Relaxed crystal structures

YAuAs (P63/mmc), relaxed in r2SCAN:
{"group": "P6_3/mmc", "cell": {"a": 4.347, "c": 15.955}, "sites": [["Y", "2a", 0, 0, 0], ["Y", "2b", 0, 0, 0.25], ["Au", "4f", "1/3", "2/3", 0.1578], ["As", "4f", "2/3", "1/3", 0.1029]]}

IrBiAs (P21/c), relaxed in r2SCAN:
{"group": "P2_1/c", "cell": {"a": 6.546, "b": 6.464, "c": 6.573, "beta": 113.89}, "sites": [["Ir", "4e", 0.2051, 0.0162, 0.2019], ["As", "4e", 0.1484, 0.1391, 0.8289], ["Bi", "4e", 0.3464, 0.6292, 0.1347]]}
